Relaxed point defects in TlSbO3 (R3m)

Each is one defect in a periodic cell, named by the atoms that it adds and removes. Nearby atoms may have rearranged, and its site needn't be the most stable one. Unless it was free, the lattice is the bulk crystal's, which may come from another functional.

One O vacancy (O47Sb16Tl16, charge +2), loosely relaxed in r2SCAN:
79
Lattice="-7.456 -4.3047 6.1364 0 8.6095 6.1364 -7.456 4.3047 -6.1364" pbc="T T T"
O -5.071 2.925 -2.781
O -9.793 2.972 -2.779
O -7.512 7.051 -2.844
O -7.417 2.595 -1.267
O -8.849 5.125 -1.313
O -5.976 5.152 -1.318
Sb -9.283 3.195 -0.866
Sb -5.554 3.22 -0.873
Sb -7.441 6.458 -0.889
O -2.313 1.333 -0.573
O -8.907 7.838 -0.632
O -7.512 10.245 -0.585
O -12.573 1.314 -0.541
O -11.151 3.775 -0.541
O -3.687 3.804 -0.493
O -9.701 1.294 -0.395
O -5.171 1.325 -0.386
O -6.051 7.795 -0.444
Tl -7.471 0.006 0.292
O -3.696 -0.539 1.039
O -13.3 3.373 1.006
O -1.364 3.479 1.016
O -7.436 5.972 1.045
O -5.162 9.914 1.048
O -11.16 -0.545 1.054
O -8.842 3.484 1.055
O -5.934 3.551 1.059
O -9.722 9.913 1.254
Tl -13.195 0.912 2.14
Tl -11.11 4.515 2.14
Tl -1.775 1.039 2.161
Sb -7.403 4.307 2.17
Tl -3.684 4.397 2.231
Tl -9.513 7.408 2.236
Tl -7.451 11.02 2.232
Tl -9.974 1.441 2.508
Tl -5.02 1.402 2.484
Tl -6.308 7.954 2.615
O -9.661 -1.342 3.217
O -5.264 -1.272 3.215
O -7.398 2.59 3.223
O -13.633 5.151 3.308
O -5.989 5.223 3.286
O -3.781 9.033 3.287
O -8.803 5.079 3.357
O -11.2 9.143 3.357
O -8.901 0.836 4.792
O -11.185 4.745 4.826
O -12.595 7.25 4.825
O -7.429 -1.649 4.855
O -6.009 0.806 4.863
O -3.707 4.835 4.883
O -2.307 7.249 4.876
O -9.694 7.272 4.866
O -5.232 7.327 4.882
Sb -9.304 -1.074 5.174
Sb -5.541 -1.104 5.174
Sb -7.45 2.141 5.176
Sb -13.049 5.366 5.255
Sb -9.296 5.351 5.266
Sb -5.625 5.412 5.26
Sb -11.14 8.593 5.269
Sb -3.768 8.622 5.259
Sb -1.944 5.427 5.529
Tl -3.709 2.146 5.569
O -8.869 3.443 5.646
O -6.038 3.493 5.562
O -7.463 5.967 5.754
Tl -11.291 2.212 5.906
O -7.42 1.598 7.154
O -9.766 5.514 7.199
O -5.122 5.627 7.181
Sb -7.256 -0.116 8.112
Tl -5.48 3.147 8.287
Sb -11.156 6.409 8.307
Tl -9.398 3.123 8.361
Sb -3.774 6.481 8.371
Tl -7.447 5.766 8.634
Tl -7.438 4.293 11.708

One O vacancy (O47Sb16Tl16, charge +1, atomic moments summing to 0.7 μB), loosely relaxed in r2SCAN:
79
Lattice="-7.456 -4.3047 6.1364 0 8.6095 6.1364 -7.456 4.3047 -6.1364" pbc="T T T"
O -5.081 2.922 -2.787
O -9.792 2.962 -2.782
O -7.484 7.006 -2.807
O -7.425 2.581 -1.267
O -8.852 5.101 -1.299
O -5.977 5.129 -1.304
Sb -9.293 3.19 -0.867
Sb -5.562 3.205 -0.876
Sb -7.433 6.444 -0.877
O -2.32 1.33 -0.582
O -8.888 7.803 -0.585
O -7.474 10.244 -0.561
O -12.573 1.328 -0.523
O -11.164 3.768 -0.525
O -3.702 3.798 -0.517
O -9.701 1.294 -0.391
O -5.175 1.315 -0.385
O -6.037 7.788 -0.422
Tl -7.465 0.003 0.299
O -3.712 -0.53 1.043
O -13.4 3.432 1.023
O -1.397 3.458 0.987
O -11.148 -0.538 1.056
O -8.84 3.466 1.057
O -5.946 3.528 1.06
O -7.435 5.953 1.053
O -5.145 9.92 1.055
O -9.735 9.922 1.185
Tl -11.147 4.492 2.148
Tl -13.19 0.959 2.154
Tl -1.742 1.037 2.157
Sb -7.408 4.298 2.174
Tl -3.681 4.419 2.216
Tl -9.507 7.421 2.222
Tl -7.456 11.014 2.214
Tl -9.967 1.444 2.512
Tl -4.991 1.4 2.495
Tl -6.303 7.95 2.599
O -9.659 -1.336 3.215
O -5.249 -1.28 3.233
O -7.402 2.585 3.222
O -13.557 5.14 3.339
O -8.804 5.089 3.35
O -6.003 5.224 3.284
O -3.787 9.045 3.286
O -11.192 9.148 3.354
O -7.434 -1.654 4.833
O -8.9 0.836 4.791
O -6.013 0.811 4.839
O -11.163 4.759 4.833
O -12.578 7.268 4.839
O -3.726 4.829 4.873
O -9.685 7.286 4.868
O -5.232 7.327 4.878
O -2.309 7.273 4.874
Sb -9.311 -1.077 5.174
Sb -5.564 -1.092 5.201
Sb -7.45 2.149 5.179
Sb -13.028 5.366 5.263
Sb -9.288 5.364 5.263
Sb -5.622 5.411 5.254
Sb -11.142 8.603 5.27
Sb -3.766 8.621 5.255
Sb -1.914 5.41 5.444
Tl -3.701 2.147 5.571
O -8.869 3.459 5.626
O -6.038 3.5 5.553
O -7.457 5.977 5.752
Tl -11.281 2.201 5.864
O -7.415 1.64 7.129
O -9.756 5.53 7.199
O -5.133 5.634 7.182
Sb -7.362 -0.053 8.196
Tl -9.428 3.102 8.348
Tl -5.463 3.121 8.282
Sb -11.151 6.418 8.31
Sb -3.766 6.477 8.357
Tl -7.432 5.73 8.646
Tl -7.437 4.286 11.717

One Tl vacancy (O48Sb16Tl15, charge -1), loosely relaxed in r2SCAN:
79
Lattice="-7.456 -4.3047 6.1364 0 8.6095 6.1364 -7.456 4.3047 -6.1364" pbc="T T T"
O -9.772 2.966 -2.84
O -5.127 2.963 -2.841
O -7.455 6.98 -2.846
O -7.455 2.615 -1.292
O -8.906 5.137 -1.292
O -5.988 5.15 -1.292
Sb -9.322 3.221 -0.891
Sb -5.582 3.221 -0.912
Sb -7.457 6.465 -0.912
O -12.604 1.333 -0.554
O -2.307 1.362 -0.553
O -7.434 10.225 -0.553
O -9.731 1.32 -0.516
O -5.179 1.316 -0.513
O -11.173 3.824 -0.517
O -3.727 3.832 -0.505
O -8.914 7.762 -0.515
O -6.002 7.767 -0.505
Tl -3.845 6.39 0.074
Tl -7.649 0.049 0.159
Tl -11.22 6.24 0.202
O -11.155 -0.468 1.027
O -3.717 -0.512 1.008
O -13.437 3.486 1.027
O -8.887 3.479 1.032
O -6.024 3.501 1.006
O -1.392 3.518 0.983
O -7.443 5.957 1.009
O -9.763 9.94 1.006
O -5.105 9.947 0.986
Sb -7.439 4.322 2.124
Tl -12.973 1.116 2.215
Tl -7.446 10.77 2.228
Tl -1.951 1.127 2.271
Tl -5.42 1.151 2.318
Tl -9.116 7.703 2.337
Tl -3.68 3.847 2.453
Tl -5.951 7.833 2.455
Tl -10.292 2.686 2.949
O -9.711 -1.318 3.25
O -7.524 2.656 3.249
O -8.935 5.082 3.238
O -5.989 5.155 3.24
O -5.174 -1.327 3.273
O -1.444 5.113 3.254
O -13.456 5.156 3.251
O -11.188 9.094 3.271
O -3.74 9.106 3.256
O -7.445 -1.637 4.832
O -8.926 0.881 4.789
O -11.161 4.739 4.791
O -3.72 4.802 4.814
O -12.604 7.284 4.836
O -9.712 7.31 4.844
O -5.158 7.295 4.82
O -2.255 7.305 4.843
O -5.971 0.855 4.851
Sb -5.575 -1.065 5.24
Sb -9.32 -1.024 5.183
Sb -7.453 2.153 5.198
Sb -13.007 5.354 5.185
Sb -9.323 5.382 5.193
Sb -5.587 5.384 5.207
Sb -1.853 5.366 5.214
Sb -11.172 8.617 5.241
Sb -3.728 8.625 5.217
O -8.909 3.468 5.57
O -6.006 3.473 5.579
O -7.456 5.97 5.57
O -7.432 1.644 7.124
O -5.146 5.645 7.131
O -9.747 5.657 7.12
Sb -7.41 0.008 8.264
Sb -11.147 6.492 8.264
Sb -3.735 6.452 8.273
Tl -9.184 3.304 8.424
Tl -5.866 3.359 8.515
Tl -7.479 6.146 8.519
Tl -7.483 4.315 12.013

One Sb vacancy (O48Sb15Tl16, charge -5), loosely relaxed in r2SCAN:
79
Lattice="-7.456 -4.3047 6.1364 0 8.6095 6.1364 -7.456 4.3047 -6.1364" pbc="T T T"
O -5.225 2.918 -2.86
O -7.434 6.942 -2.902
O -9.771 3.05 -2.774
O -7.45 2.602 -1.274
O -8.751 5.047 -1.327
O -5.943 5.172 -1.35
Sb -9.325 3.231 -0.886
Sb -5.585 3.271 -0.911
Sb -7.398 6.474 -0.92
O -7.326 10.371 -0.674
O -3.721 3.842 -0.598
O -12.605 1.32 -0.511
O -5.206 1.375 -0.479
O -2.365 1.397 -0.49
O -11.191 3.787 -0.501
O -8.791 7.673 -0.52
O -5.94 7.788 -0.541
O -9.727 1.331 -0.419
Tl -7.495 -0.077 0.168
Tl -8.372 11.924 0.597
O -1.35 3.447 0.938
O -11.168 -0.478 1.041
O -3.808 -0.462 1.043
O -13.426 3.439 1.018
O -8.907 3.474 1.048
O -6.065 3.501 1
O -7.386 5.931 1.041
O -5.162 9.982 1.028
O -9.68 10.072 1.274
Tl -9.405 7.641 1.801
Tl -13.489 0.841 1.934
Tl -11.189 4.7 2.003
Sb -7.473 4.308 2.157
Tl -5.42 7.407 2.196
Tl -5.305 1.336 2.368
Tl -2.136 1.359 2.364
Tl -10.124 1.503 2.541
Tl -3.526 4.535 2.483
Tl -7.378 9.891 2.765
O -1.346 5.189 3.041
O -9.757 -1.234 3.225
O -7.535 2.6 3.231
O -5.186 -1.281 3.272
O -13.431 5.075 3.252
O -8.892 5.109 3.306
O -6.142 5.152 3.315
O -3.743 9.172 3.285
O -11.203 9.193 3.359
O -12.451 7.258 4.726
O -7.457 -1.663 4.801
O -8.934 0.849 4.806
O -6.076 0.79 4.781
O -11.163 4.77 4.802
O -3.881 4.895 4.819
O -9.633 7.35 4.898
O -5.354 7.421 4.884
O -2.401 7.407 4.925
Sb -9.313 -1.085 5.189
Sb -5.594 -1.097 5.211
Sb -7.467 2.155 5.203
Tl -3.55 2.511 5.174
Sb -13.022 5.408 5.207
Sb -9.325 5.396 5.228
Sb -5.631 5.435 5.246
Sb -11.154 8.621 5.232
Sb -3.792 8.671 5.22
O -8.901 3.48 5.604
O -6.122 3.519 5.596
O -7.483 5.977 5.692
Tl -11.058 2.175 5.97
O -7.332 1.628 7.074
O -9.795 5.613 7.148
O -5.179 5.664 7.207
Tl -5.302 3.162 8.129
Sb -7.412 -0.005 8.227
Sb -11.184 6.462 8.275
Sb -3.727 6.503 8.328
Tl -7.504 5.938 8.548
Tl -8.095 2.999 9.615

One Sb vacancy (O48Sb15Tl16, charge -3, atomic moments summing to 1.6 μB), loosely relaxed in r2SCAN:
79
Lattice="-7.456 -4.3047 6.1364 0 8.6095 6.1364 -7.456 4.3047 -6.1364" pbc="T T T"
O -5.228 2.954 -2.873
O -7.42 6.929 -2.923
O -9.778 3.078 -2.781
O -5.937 5.191 -1.395
O -7.445 2.629 -1.27
O -8.764 5.069 -1.323
Sb -9.323 3.244 -0.882
Sb -5.578 3.3 -0.911
Sb -7.388 6.479 -0.928
O -7.323 10.437 -0.718
O -3.708 3.845 -0.597
O -8.781 7.705 -0.559
O -12.617 1.308 -0.508
O -5.219 1.395 -0.488
O -2.345 1.384 -0.494
O -11.195 3.786 -0.502
O -5.949 7.812 -0.535
O -9.719 1.341 -0.422
Tl -7.538 -0.097 0.22
Tl -8.44 11.849 0.595
O -1.334 3.433 0.928
O -3.757 -0.472 1.026
O -13.415 3.385 1.021
O -6.041 3.553 1.002
O -7.399 5.956 1.039
O -5.174 10.002 1.023
O -11.211 -0.446 1.053
O -8.908 3.488 1.056
O -9.653 10.079 1.293
Tl -9.397 7.659 1.732
Tl -13.634 0.752 1.832
Tl -11.167 4.709 1.998
Sb -7.471 4.325 2.159
Tl -5.4 7.39 2.18
Tl -5.36 1.319 2.345
Tl -2.178 1.374 2.377
Tl -3.568 4.445 2.529
Tl -10.148 1.528 2.571
Tl -7.306 9.83 2.883
O -1.374 5.184 2.988
O -9.725 -1.245 3.208
O -7.536 2.617 3.235
O -5.22 -1.304 3.26
O -13.454 5.087 3.258
O -8.88 5.152 3.308
O -6.122 5.153 3.32
O -3.751 9.188 3.28
O -11.178 9.192 3.354
O -12.438 7.258 4.706
O -7.455 -1.672 4.761
O -6.067 0.792 4.795
O -8.925 0.857 4.81
O -11.146 4.765 4.815
O -3.864 4.917 4.834
O -9.616 7.364 4.912
O -5.345 7.43 4.892
O -2.392 7.421 4.906
Sb -9.306 -1.082 5.177
Sb -5.593 -1.1 5.204
Sb -7.455 2.164 5.203
Tl -3.572 2.477 5.176
Sb -12.999 5.415 5.205
Sb -9.311 5.407 5.234
Sb -11.144 8.628 5.234
Sb -3.809 8.7 5.213
Sb -5.627 5.444 5.256
O -8.886 3.491 5.617
O -6.098 3.52 5.608
O -7.472 5.977 5.746
Tl -11.015 2.182 5.993
O -7.311 1.631 7.087
O -9.771 5.647 7.162
O -5.182 5.668 7.225
Tl -5.276 3.156 8.137
Sb -7.392 -0.028 8.2
Sb -11.186 6.484 8.27
Sb -3.736 6.511 8.345
Tl -7.536 5.76 8.623
Tl -8.162 2.893 9.609

One Sb vacancy (O48Sb15Tl16, charge -1, atomic moments summing to 1.7 μB), loosely relaxed in r2SCAN:
79
Lattice="-7.456 -4.3047 6.1364 0 8.6095 6.1364 -7.456 4.3047 -6.1364" pbc="T T T"
Tl -7.469 4.307 -5.901
O -9.695 3.029 -2.902
O -5.226 3.021 -2.916
O -7.427 6.861 -2.908
O -7.474 2.615 -1.345
O -8.898 5.137 -1.278
O -5.994 5.131 -1.345
Sb -9.331 3.213 -0.929
Sb -5.597 3.208 -0.941
Sb -7.438 6.463 -0.924
O -9.735 1.292 -0.571
O -5.186 1.29 -0.61
O -11.198 3.807 -0.598
O -3.72 3.798 -0.6
O -8.896 7.791 -0.603
O -5.995 7.795 -0.598
O -12.652 1.311 -0.489
O -2.268 1.302 -0.524
O -7.445 10.308 -0.494
O -11.222 -0.454 1.048
O -3.727 -0.443 1.027
O -13.425 3.439 1.041
O -9.058 3.379 1.001
O -5.963 3.362 0.95
O -1.389 3.397 1.024
O -7.404 6.081 0.962
O -5.195 9.947 1.028
O -9.693 10.024 1.034
Tl -5.64 1.516 2.243
Tl -3.912 4.324 2.232
Tl -10.816 4.39 2.22
Tl -9.257 7.359 2.225
Tl -9.232 1.416 2.263
Tl -5.909 7.165 2.264
Tl -2.411 1.406 2.547
Tl -7.439 10.054 2.524
Tl -12.437 1.429 2.562
O -9.743 -1.315 3.25
O -5.178 -1.278 3.244
O -3.747 9.099 3.25
O -7.478 2.422 3.316
O -13.429 5.108 3.251
O -1.369 5.134 3.284
O -11.221 9.163 3.289
O -9.018 5.158 3.362
O -5.92 5.22 3.364
O -7.455 -1.651 4.831
O -12.615 7.29 4.828
O -2.301 7.284 4.82
O -8.982 0.834 4.879
O -5.96 0.835 4.869
O -11.211 4.736 4.871
O -3.695 4.743 4.921
O -9.71 7.341 4.913
O -5.223 7.351 4.882
Sb -9.332 -1.089 5.222
Sb -5.582 -1.083 5.215
Sb -7.466 2.118 5.241
Sb -13.051 5.381 5.223
Sb -9.338 5.384 5.248
Sb -5.581 5.398 5.243
Sb -1.843 5.383 5.233
Sb -11.189 8.627 5.232
Sb -3.736 8.619 5.21
O -8.89 3.46 5.644
O -6.034 3.472 5.594
O -7.466 5.97 5.667
Tl -3.816 2.229 5.945
Tl -11.119 2.221 6.016
Tl -7.468 8.474 6.099
O -7.446 1.586 7.146
O -9.797 5.645 7.155
O -5.123 5.665 7.152
Sb -7.428 -0.051 8.277
Sb -11.217 6.474 8.273
Sb -3.707 6.506 8.273
Tl -9.091 3.333 8.508
Tl -5.774 3.339 8.489
Tl -7.456 6.105 8.56

One Sb vacancy (O48Sb15Tl16, charge -4, atomic moments summing to 0.8 μB), loosely relaxed in r2SCAN:
79
Lattice="-7.456 -4.3047 6.1364 0 8.6095 6.1364 -7.456 4.3047 -6.1364" pbc="T T T"
O -5.214 2.924 -2.858
O -7.444 6.96 -2.907
O -9.782 3.053 -2.777
O -5.941 5.185 -1.351
O -7.447 2.61 -1.273
O -8.756 5.057 -1.327
Sb -9.324 3.236 -0.889
Sb -5.582 3.283 -0.911
Sb -7.398 6.481 -0.92
O -7.325 10.4 -0.703
O -3.713 3.842 -0.598
O -12.608 1.318 -0.525
O -5.214 1.383 -0.479
O -2.353 1.392 -0.504
O -11.194 3.789 -0.512
O -8.787 7.692 -0.534
O -5.943 7.802 -0.541
O -9.719 1.332 -0.426
Tl -7.515 -0.076 0.199
Tl -8.373 11.921 0.648
O -1.345 3.451 0.928
O -11.164 -0.474 1.038
O -3.789 -0.467 1.029
O -13.424 3.434 1.001
O -8.904 3.477 1.047
O -6.05 3.525 1.004
O -7.395 5.946 1.044
O -5.163 9.991 1.021
O -9.693 10.068 1.267
Tl -9.42 7.651 1.769
Tl -13.484 0.843 1.929
Tl -11.178 4.686 1.999
Sb -7.472 4.318 2.155
Tl -5.419 7.412 2.188
Tl -5.312 1.337 2.363
Tl -2.142 1.363 2.37
Tl -10.124 1.509 2.546
Tl -3.561 4.49 2.506
Tl -7.367 9.879 2.801
O -1.371 5.209 2.992
O -9.72 -1.252 3.206
O -5.222 -1.299 3.248
O -7.531 2.611 3.232
O -13.447 5.087 3.247
O -8.883 5.127 3.309
O -6.132 5.153 3.318
O -3.734 9.174 3.279
O -11.204 9.187 3.352
O -12.454 7.26 4.713
O -7.457 -1.672 4.764
O -6.075 0.792 4.784
O -8.927 0.853 4.805
O -11.155 4.766 4.811
O -3.877 4.908 4.823
O -9.626 7.354 4.901
O -5.349 7.426 4.888
O -2.392 7.414 4.914
Sb -9.309 -1.082 5.177
Sb -5.594 -1.099 5.195
Sb -7.461 2.162 5.201
Tl -3.547 2.496 5.184
Sb -13.011 5.412 5.202
Sb -9.318 5.403 5.23
Sb -11.151 8.623 5.229
Sb -3.8 8.689 5.216
Sb -5.633 5.442 5.251
O -8.895 3.486 5.612
O -6.113 3.523 5.609
O -7.48 5.981 5.733
Tl -11.045 2.181 5.983
O -7.33 1.645 7.085
O -9.769 5.624 7.161
O -5.208 5.668 7.22
Tl -5.286 3.153 8.135
Sb -7.4 -0.013 8.204
Sb -11.182 6.47 8.271
Sb -3.736 6.502 8.328
Tl -7.53 5.757 8.618
Tl -8.149 2.9 9.672

One Sb vacancy (O48Sb15Tl16, charge -2, atomic moments summing to 2.4 μB), loosely relaxed in r2SCAN:
79
Lattice="-7.456 -4.3047 6.1364 0 8.6095 6.1364 -7.456 4.3047 -6.1364" pbc="T T T"
O -5.225 2.971 -2.875
O -7.426 6.898 -2.922
O -9.778 3.086 -2.798
O -5.95 5.186 -1.391
O -7.444 2.656 -1.28
O -8.804 5.087 -1.325
Sb -9.324 3.248 -0.893
Sb -5.575 3.299 -0.906
Sb -7.41 6.459 -0.938
O -7.337 10.444 -0.754
O -3.704 3.823 -0.589
O -8.865 7.667 -0.557
O -12.601 1.324 -0.497
O -5.227 1.381 -0.51
O -2.334 1.374 -0.481
O -11.185 3.831 -0.522
O -6.049 7.844 -0.495
O -9.72 1.348 -0.432
Tl -7.58 -0.115 0.228
Tl -8.465 11.792 0.596
O -1.341 3.422 0.946
O -3.74 -0.463 1.026
O -13.412 3.371 1.028
O -8.9 3.484 1.049
O -6.033 3.548 1.012
O -7.404 5.952 1.028
O -5.174 10.011 1.019
O -11.217 -0.437 1.058
O -9.677 10.058 1.269
Tl -13.683 0.726 1.78
Tl -9.309 7.654 1.925
Tl -11.156 4.702 1.99
Tl -5.338 7.381 2.14
Sb -7.473 4.32 2.164
Tl -5.439 1.293 2.325
Tl -2.275 1.423 2.396
Tl -3.565 4.608 2.36
Tl -10.14 1.515 2.553
Tl -7.22 9.829 2.924
O -1.355 5.135 3.042
O -9.717 -1.254 3.216
O -5.217 -1.31 3.259
O -7.531 2.623 3.252
O -13.437 5.067 3.264
O -8.888 5.138 3.319
O -6.137 5.169 3.33
O -3.759 9.193 3.285
O -11.179 9.189 3.35
O -12.436 7.262 4.708
O -7.44 -1.649 4.762
O -8.896 0.842 4.811
O -6.004 0.829 4.83
O -11.156 4.768 4.831
O -3.865 4.839 4.786
O -9.621 7.356 4.929
O -5.302 7.393 4.867
O -2.394 7.399 4.899
Sb -9.297 -1.087 5.184
Sb -5.578 -1.086 5.205
Sb -7.445 2.159 5.219
Tl -3.521 2.651 5.236
Sb -13.012 5.421 5.205
Sb -9.307 5.395 5.248
Sb -11.145 8.634 5.238
Sb -3.799 8.693 5.212
Sb -5.629 5.441 5.254
O -6.046 3.495 5.603
O -8.858 3.493 5.653
Tl -11.064 2.209 5.812
O -7.468 5.967 5.758
O -7.316 1.615 7.105
O -9.763 5.655 7.173
O -5.171 5.658 7.208
Sb -7.383 -0.05 8.217
Tl -5.263 3.144 8.175
Sb -11.182 6.491 8.275
Sb -3.738 6.51 8.338
Tl -7.54 5.77 8.642
Tl -8.181 2.879 9.571

One interstitial O atom (O49Sb16Tl16, charge -2), loosely relaxed in r2SCAN:
81
Lattice="-7.456 -4.3047 6.1364 0 8.6095 6.1364 -7.456 4.3047 -6.1364" pbc="T T T"
Tl -7.489 4.288 -5.977
O -9.681 3.06 -2.868
O -5.176 2.946 -2.816
O -7.521 6.947 -2.824
O -7.436 2.675 -1.281
O -8.873 5.156 -1.271
O -6.012 5.148 -1.242
Sb -5.57 3.241 -0.876
Sb -9.296 3.253 -0.895
Sb -7.443 6.482 -0.878
O -12.634 1.335 -0.497
O -9.766 1.37 -0.516
O -5.114 1.357 -0.47
O -11.169 3.792 -0.545
O -3.701 3.793 -0.519
O -8.851 7.825 -0.471
O -6.037 7.826 -0.489
O -2.272 1.348 -0.4
O -7.44 10.287 -0.388
O -11.162 -0.485 1.053
O -3.682 -0.47 1.063
O -13.469 3.518 1.05
O -8.855 3.511 1.052
O -6.007 3.492 1.073
O -1.403 3.485 1.06
O -7.437 5.974 1.07
O -9.726 9.986 1.069
O -5.142 9.985 1.071
Tl -5.882 0.941 2.149
Tl -3.747 4.508 2.117
Tl -5.411 7.439 2.114
Tl -9.219 1.051 2.215
Sb -7.437 4.324 2.201
Tl -11.13 4.418 2.203
Tl -9.467 7.402 2.164
Tl -12.927 1.154 2.319
Tl -2.509 1.453 2.497
Tl -7.429 10.049 2.53
O -11.011 2.309 3.115
O -9.698 -1.372 3.333
O -5.176 -1.347 3.308
O -11.147 9.177 3.337
O -3.695 9.159 3.342
O -7.418 2.71 3.358
O -13.515 5.119 3.37
O -1.387 5.137 3.351
O -8.816 5.157 3.375
O -6.037 5.157 3.363
O -6.003 0.844 4.845
O -7.438 -1.676 4.871
O -8.842 0.83 4.874
O -3.707 4.844 4.869
O -11.171 4.864 4.879
O -12.655 7.336 4.866
O -9.743 7.317 4.853
O -5.135 7.319 4.858
O -2.237 7.331 4.864
Sb -9.292 -1.075 5.262
Sb -5.582 -1.072 5.256
Sb -7.432 2.178 5.278
Sb -13.046 5.424 5.283
Sb -9.296 5.417 5.292
Sb -5.572 5.423 5.291
Sb -1.838 5.423 5.277
Sb -11.193 8.643 5.262
Sb -3.689 8.638 5.267
Tl -11.124 2.205 5.44
Tl -3.743 2.158 5.594
O -8.838 3.522 5.672
O -6.021 3.519 5.685
Tl -7.494 8.57 5.685
O -7.436 5.967 5.767
O -7.432 1.653 7.211
O -9.737 5.68 7.21
O -5.127 5.691 7.21
Sb -7.443 -0.011 8.337
Tl -9.424 3.135 8.286
Tl -5.429 3.086 8.332
Sb -11.165 6.493 8.337
Sb -3.689 6.503 8.328
Tl -7.42 5.719 8.7

One interstitial O atom (O49Sb16Tl16, charge -1, atomic moments summing to 0.8 μB), loosely relaxed in r2SCAN:
81
Lattice="-7.456 -4.3047 6.1364 0 8.6095 6.1364 -7.456 4.3047 -6.1364" pbc="T T T"
Tl -7.513 4.272 -5.964
O -9.678 3.062 -2.868
O -7.459 6.901 -2.857
O -5.184 3.027 -2.85
O -7.432 2.683 -1.297
O -8.866 5.157 -1.28
O -6.002 5.154 -1.304
Sb -5.57 3.246 -0.882
Sb -9.295 3.255 -0.893
Sb -7.438 6.481 -0.883
O -9.762 1.372 -0.502
O -5.115 1.365 -0.49
O -11.169 3.795 -0.544
O -3.7 3.796 -0.531
O -8.843 7.82 -0.489
O -6.033 7.823 -0.496
O -12.631 1.335 -0.425
O -2.254 1.341 -0.393
O -7.437 10.305 -0.381
O -3.684 -0.466 1.066
O -11.195 -0.447 1.082
O -13.462 3.465 1.074
O -8.857 3.504 1.054
O -6.007 3.504 1.06
O -1.399 3.483 1.064
O -7.427 5.968 1.059
O -9.722 9.986 1.071
O -5.144 9.994 1.075
Tl -3.746 4.504 2.136
Tl -5.409 7.44 2.128
Tl -5.875 0.943 2.158
Tl -9.212 1.032 2.204
Sb -7.439 4.322 2.202
Tl -11.149 4.426 2.187
Tl -9.462 7.407 2.169
Tl -12.885 1.186 2.339
Tl -2.525 1.46 2.513
Tl -7.438 10.021 2.54
O -11.118 2.213 3.044
O -9.693 -1.363 3.328
O -5.183 -1.363 3.317
O -11.152 9.184 3.35
O -7.425 2.703 3.353
O -13.51 5.116 3.37
O -1.378 5.121 3.357
O -8.825 5.155 3.371
O -6.041 5.158 3.362
O -3.704 9.179 3.35
O -7.434 -1.695 4.883
O -8.84 0.828 4.863
O -6.006 0.835 4.857
O -11.173 4.859 4.868
O -3.701 4.858 4.863
O -12.662 7.347 4.882
O -9.754 7.318 4.862
O -5.123 7.319 4.853
O -2.208 7.348 4.885
Sb -9.287 -1.074 5.263
Sb -5.579 -1.077 5.261
Sb -7.433 2.179 5.276
Sb -13.043 5.423 5.284
Sb -9.299 5.414 5.289
Sb -5.575 5.42 5.289
Sb -1.83 5.419 5.28
Sb -3.689 8.647 5.27
Sb -11.192 8.652 5.269
Tl -11.141 2.197 5.449
Tl -3.742 2.174 5.587
O -8.846 3.517 5.671
O -6.021 3.518 5.681
Tl -7.483 8.57 5.692
O -7.438 5.968 5.768
O -7.424 1.645 7.209
O -9.745 5.691 7.207
O -5.122 5.69 7.207
Sb -7.437 -0.012 8.338
Tl -9.432 3.132 8.29
Tl -5.433 3.104 8.333
Sb -11.166 6.501 8.338
Sb -3.69 6.505 8.333
Tl -7.421 5.716 8.685

One interstitial Tl atom (O48Sb16Tl17, charge +3), loosely relaxed in r2SCAN:
81
Lattice="-7.456 -4.3047 6.1364 0 8.6095 6.1364 -7.456 4.3047 -6.1364" pbc="T T T"
Tl -7.332 4.657 -5.715
O -5.127 3.048 -2.883
O -9.638 3.15 -2.908
O -7.476 6.82 -2.914
O -7.441 2.72 -1.316
O -8.959 5.212 -1.268
O -6.027 5.177 -1.3
Sb -7.472 6.505 -0.98
Sb -9.32 3.283 -0.932
Sb -5.575 3.288 -0.922
O -6.137 7.941 -0.605
O -12.561 1.287 -0.459
O -9.705 1.399 -0.467
O -5.119 1.437 -0.453
O -3.691 3.733 -0.502
O -11.17 3.852 -0.501
O -8.886 7.846 -0.492
O -7.241 10.594 -0.488
O -2.171 1.237 -0.398
Tl -11.13 6.536 0.203
O -7.523 6.071 0.91
O -9.858 9.884 0.893
O -3.836 -0.629 0.977
O -8.921 3.476 1.008
O -6.058 3.523 1.003
O -5.029 10.055 0.968
O -11.022 -0.443 1.066
O -13.482 3.426 1.077
O -1.402 3.358 1.062
Sb -7.543 4.438 1.917
Tl -3.67 4.602 2.028
Tl -9.066 1.015 2.115
Tl -5.519 7.658 2.093
Tl -5.712 1.046 2.194
Tl -11.163 4.147 2.303
Tl -7.287 10.541 2.393
Tl -12.413 1.29 2.501
Tl -8.885 7.758 2.478
Tl -2.581 1.511 2.635
O -6.16 5.324 2.992
O -8.9 5.123 3.234
O -9.687 -1.335 3.322
O -13.491 5.235 3.263
O -3.624 9.255 3.313
O -5.069 -1.29 3.414
O -1.373 5.019 3.407
O -10.869 9.133 3.398
O -7.17 2.947 3.591
O -4.298 4.136 4.593
Sb -6.238 4.313 4.62
O -12.447 7.324 4.723
O -5.132 7.598 4.653
O -8.978 0.743 4.807
O -11.141 4.758 4.831
O -2.469 7.079 4.793
O -7.416 -1.797 4.893
O -6.107 0.746 4.906
O -9.645 7.245 4.916
Sb -9.307 5.326 5.237
Sb -12.932 5.472 5.181
Sb -3.693 8.796 5.224
Sb -9.283 -1.165 5.261
Sb -5.562 -1.114 5.307
Sb -1.445 5.454 5.291
Sb -11.072 8.623 5.275
Sb -7.594 1.885 5.471
O -7.35 5.655 5.499
Tl -7.358 8.569 5.522
Tl -11.245 2.187 5.562
O -8.921 3.382 5.572
Tl -4.371 6.004 5.748
O -6.233 3.146 6.143
O -9.654 5.606 7.181
O -7.727 1.508 7.342
O -5.059 5.457 7.633
Tl -7.374 6.688 8.231
Tl -9.593 3.177 8.283
Sb -11.085 6.517 8.278
Sb -7.433 -0.107 8.356
Sb -3.638 6.482 8.519
Tl -6.447 3.611 8.889
